Relaxed surfaces of Cs2AlO3 (P2/m)

Miller indices refer to the conventional cell with roughly a = 10.8 Å, b = 5.8 Å, c = 8.3 Å, beta = 97.5°. A slab's termination, or an adsorbate's site, needn't be the most stable one. Unless it was free, the lattice is the bulk crystal's, which may come from another functional.

A (100) slab (4 Al, 8 Cs and 12 O atoms), relaxed in r2SCAN with the first 6 atoms held:
24
Lattice="5.8763 0 0 0 8.4645 0 0 0 24.7635" pbc="T T F"
O 1.466 0.858 10.968
O 4.411 0.858 10.968
O 2.938 3.376 11.5
O 0 6.831 11.507
Cs 2.938 6.838 12.298
Cs 0 3.252 12.37
Cs 0 2.611 8.303
Cs 2.938 7.585 8.302
O 2.938 2.567 9.066
O 0 7.602 9.053
O 1.469 5.091 9.603
O 4.407 5.091 9.603
Al 2.938 4.17 9.881
Al 0 6.008 9.896
Al 0 8.404 10.648
Al 2.938 1.779 10.679
Cs 0 8.257 14.238
Cs 2.938 3.864 14.503
O 2.19 6.587 15.341
O 3.686 6.587 15.341
O 0.745 2.382 15.44
O 5.132 2.382 15.44
Cs 0 4.924 16.545
Cs 2.938 0.556 16.578

A (20-1) slab (12 Al, 24 Cs and 36 O atoms), relaxed in r2SCAN with the first 28 atoms held:
72
Lattice="5.8763 0 0 0 18.732 0 0 0 30.2947" pbc="T T F"
Al 0 1.205 12.465
O 2.193 9.366 12.828
O 3.683 9.366 12.828
Al 0 17.527 13.191
O 1.466 16.584 13.414
O 4.411 16.584 13.414
Cs 2.938 6.652 13.515
Cs 0 13.813 13.552
O 0 0.359 14.06
Al 2.938 15.976 14.16
O 2.938 14.186 14.348
Cs 2.938 0.799 14.717
Cs 0 8.639 14.692
O 0.74 5.826 15.147
O 5.136 5.826 15.147
Cs 0 3.012 15.602
Cs 2.938 10.853 15.578
O 2.938 16.197 15.947
Al 2.938 14.407 16.135
O 0 11.292 16.235
Cs 0 16.571 16.743
Cs 2.938 4.999 16.78
O 1.466 13.8 16.881
O 4.411 13.8 16.881
Al 0 12.856 17.104
O 2.193 2.285 17.466
O 3.683 2.285 17.466
Al 0 10.447 17.829
Cs 3.655 12.931 8.381
O 1.463 4.716 8.722
O 4.418 4.711 8.72
Al 0.001 5.576 8.895
Cs 0.006 1.854 9.012
Al 2.94 4.126 9.461
O 5.874 7.138 9.508
O 0.687 12.306 9.622
Cs 2.939 7.539 9.741
O 3.21 15.084 9.704
O 2.936 2.375 9.752
Cs 0.314 15.353 9.953
O 5.802 12.587 10.797
Cs 3.036 17.746 10.85
Cs 0.022 9.72 10.904
O 2.94 4.493 11.234
Al 2.935 2.702 11.514
O 0.016 18.388 11.588
Cs 2.854 12.315 11.842
Cs 5.875 4.84 12.231
O 1.447 2.189 12.293
O 4.42 2.173 12.287
O 1.456 9.479 18.008
O 4.429 9.462 18.001
Cs 0.001 6.811 18.064
Cs 3.022 18.068 18.453
O 5.86 11.996 18.707
Al 2.942 8.949 18.781
O 2.936 7.158 19.061
Cs 5.854 1.932 19.391
Cs 2.84 12.637 19.445
O 0.075 17.797 19.498
Cs 5.562 15.03 20.342
O 2.94 9.276 20.542
Cs 2.938 4.112 20.554
O 2.667 15.299 20.591
O 5.189 18.078 20.673
O 0.003 4.513 20.787
Al 2.936 7.525 20.834
Cs 5.87 9.797 21.283
Al 5.875 6.075 21.4
O 1.459 6.94 21.574
O 4.413 6.936 21.573
Cs 2.221 17.452 21.913

A (201) slab (12 Al, 24 Cs and 36 O atoms), relaxed in r2SCAN with the first 28 atoms held:
72
Lattice="5.8763 0 0 0 20.8851 0 0 0 28.6328" pbc="T T F"
Al 2.938 17.191 12.123
Cs 2.938 6.157 12.381
O 0.74 7.987 12.366
O 5.136 7.987 12.366
Cs 2.938 9.817 12.35
Al 2.938 19.667 12.609
O 1.466 20.608 12.806
O 4.411 20.608 12.806
Cs 2.938 2.541 12.869
Al 0 0.354 13.542
O 0 2.159 13.561
O 2.938 18.181 13.626
Cs 0 13.662 14.236
Cs 0 17.645 14.323
O 2.193 11.672 14.446
O 3.683 11.672 14.446
Cs 0 5.7 14.568
Cs 0 9.683 14.656
O 0 0.301 15.33
Al 0 2.106 15.349
O 2.938 5.164 15.266
Cs 2.938 20.804 16.023
O 1.466 2.736 16.086
O 4.411 2.736 16.086
Al 2.938 3.678 16.283
O 0.74 15.358 16.526
O 5.136 15.358 16.526
Cs 2.938 17.188 16.51
Cs 2.938 2.777 8.071
Cs 2.938 19.895 8.149
O 0.744 0.569 8.436
O 5.132 0.569 8.436
O 1.485 13.232 8.713
O 4.391 13.232 8.713
Cs 2.938 15.997 8.737
Al 2.938 12.359 8.929
Al 0 13.898 9.371
O 0 15.687 9.405
O 2.938 10.851 9.656
Cs 0 10.351 10.027
Cs 0 6.248 10.078
O 2.191 4.315 10.327
O 3.685 4.315 10.327
Cs 0 19.246 10.387
Cs 0 2.303 10.54
O 2.938 18.67 11.097
O 0 13.816 11.168
Al 0 15.624 11.193
O 1.475 16.23 11.929
O 4.401 16.23 11.929
Cs 2.938 13.499 12.079
Cs 2.938 13.521 16.623
Al 2.938 6.154 16.751
Cs 2.938 9.858 16.833
O 1.464 7.099 16.93
O 4.413 7.099 16.93
Al 0 7.702 17.691
O 2.938 4.685 17.782
O 0 9.49 17.832
Cs 0 4.3 18.427
O 2.192 19.133 18.383
O 3.684 19.133 18.383
Cs 0 20.874 18.394
Cs 0 17.073 18.807
Cs 0 12.762 18.916
O 2.938 12.202 19.224
O 0 7.489 19.465
Al 0 9.276 19.629
Al 2.938 10.744 20.053
Cs 2.938 7.074 20.221
O 1.485 9.889 20.325
O 4.392 9.889 20.325

A (101) slab (8 Al, 16 Cs and 24 O atoms), relaxed in r2SCAN with the first 18 atoms held:
48
Lattice="5.8763 0 0 0 14.1393 0 0 0 28.4577" pbc="T T F"
Cs 2.938 6.327 12.17
O 0 10.495 12.219
Cs 2.938 9.926 12.768
Al 0 12.214 12.768
Cs 0 1.74 13.079
O 2.938 1.022 13.588
O 1.466 12.6 13.657
O 4.411 12.6 13.657
Al 2.938 13.442 14.123
Cs 0 5.52 14.335
O 2.193 7.484 14.719
O 3.683 7.484 14.719
Cs 0 9.447 15.104
Al 2.938 1.526 15.316
O 1.466 2.367 15.781
O 4.411 2.367 15.781
O 2.938 13.945 15.851
Cs 0 13.228 16.359
Cs 0 13.823 8.166
O 2.191 1.435 8.799
O 3.686 1.435 8.799
Cs 0 3.438 8.861
Al 2.938 9.789 9.583
O 1.472 10.68 9.638
O 4.404 10.68 9.638
O 2.938 8.143 9.884
Cs 0 7.355 9.986
Al 0 11.069 10.519
Cs 2.938 13.384 10.574
Cs 2.938 2.842 11.13
O 0 12.779 11.065
O 0.74 4.644 11.465
O 5.136 4.644 11.465
Cs 2.938 5.085 16.415
Al 0 2.801 16.658
O 0 4.554 17.063
Cs 2.938 8.696 17.256
O 0.743 10.575 17.78
O 5.133 10.575 17.78
O 0 2.374 18.395
Cs 2.938 12.164 18.433
Al 0 4.136 18.805
Cs 2.938 1.979 18.997
O 1.501 4.62 19.58
O 4.375 4.62 19.58
Al 2.938 5.544 19.734
O 2.938 7.215 19.676
Cs 0 8.207 19.688
